Relaxed point defects in ZnSiP2 (I-42d)

Each is one defect in a periodic cell, named by the atoms that it adds and removes. Nearby atoms may have rearranged, and its site needn't be the most stable one. Unless it was free, the lattice is the bulk crystal's, which may come from another functional.

P in place of one Si atom (P49Si23Zn24, charge +1), relaxed in r2SCAN+rVV10:
96
Lattice="-8.0449 -8.0449 -5.2204 8.0449 -8.0449 -5.2204 5.3633 -5.3633 10.4407" pbc="T T T"
P 1.428 -14.747 -9.144
Zn 0.028 -13.405 -7.826
P 1.319 -17.326 -6.505
P -4.017 -11.98 -6.52
P 1.348 -11.969 -6.521
P 0.003 -16.089 -5.222
Zn -2.686 -13.401 -5.198
Zn 2.687 -13.407 -5.24
Si 0.007 -10.714 -5.22
Si 5.36 -10.734 -5.23
Zn -2.688 -8.041 -5.204
P 4.123 -17.432 -3.919
P 1.239 -14.778 -3.935
P -1.246 -12.061 -3.919
P 4.11 -12.074 -3.916
P -4.125 -9.389 -3.894
P 1.255 -9.371 -3.917
P 6.618 -9.394 -3.921
P -1.243 -6.698 -3.92
P 4.13 -6.697 -3.897
Zn 2.693 -16.115 -2.608
Si -0.023 -13.409 -2.61
Si 5.364 -13.415 -2.614
Zn -2.676 -10.725 -2.605
Zn 2.687 -10.721 -2.624
Zn 8.025 -10.733 -2.603
Si 5.367 -8.071 -2.611
Si -5.362 -8.014 -2.61
Si 0.004 -8.032 -2.608
Zn -2.674 -5.359 -2.619
Zn 2.681 -5.362 -2.605
P 4.027 -20.023 -1.309
P -1.346 -14.658 -1.3
P 4.018 -14.665 -1.314
P 1.353 -12.171 -1.332
P 6.702 -12.167 -1.301
P -1.334 -9.293 -1.311
P 4.021 -9.295 -1.302
P -4.013 -6.79 -1.306
P 1.34 -6.784 -1.299
P 6.73 -6.807 -1.283
P -1.336 -3.934 -1.307
Si 2.698 -18.774 0.007
Zn -0.002 -16.083 0.012
Zn 5.359 -16.094 0.007
Si -2.687 -13.4 0.008
Si 2.689 -13.409 -0.004
Si 8.046 -13.419 -0.001
Zn 0.007 -10.732 -0.017
Zn 5.361 -10.728 -0.016
Zn 10.73 -10.73 0.024
Si -2.671 -8.046 -0.003
Si 2.674 -8.041 -0.001
Zn -0.004 -5.356 0.011
Si 2.681 -2.681 0.006
P 3.939 -17.44 1.326
P 6.794 -14.752 1.307
P 1.441 -14.745 1.306
P -1.42 -12.066 1.298
P 3.943 -12.066 1.305
P 9.301 -12.076 1.304
P 1.435 -9.396 1.297
P 6.814 -9.359 1.283
P -1.427 -6.708 1.307
P 3.923 -6.698 1.303
P 1.429 -4.011 1.32
Si 2.684 -16.087 2.618
Si 8.055 -16.089 2.605
Zn 0.004 -13.41 2.608
Zn 5.366 -13.414 2.613
Zn 10.736 -13.417 2.611
Si -2.671 -10.731 2.609
Si 2.684 -10.73 2.609
Si 8.083 -10.723 2.613
Zn 0.006 -8.054 2.604
Zn 5.359 -8.02 2.603
Si 2.678 -5.356 2.619
P 4.017 -14.833 3.924
P 9.386 -14.835 3.915
P 1.344 -11.979 3.917
P 6.71 -11.959 3.898
P -1.344 -9.471 3.912
P 4.039 -9.475 3.894
P 9.393 -9.47 3.93
P 1.343 -6.62 3.912
P 4.019 -4.102 3.915
Zn 8.051 -13.396 5.22
Si 0.002 -10.72 5.212
Si 5.37 -10.719 5.217
Zn 2.691 -8.051 5.209
P 1.257 -9.388 6.517
P 6.618 -9.384 6.527
P 4.113 -6.709 6.519
Si 5.366 -8.043 7.831
P 6.712 -6.797 9.132
Zn 5.367 -5.368 10.432
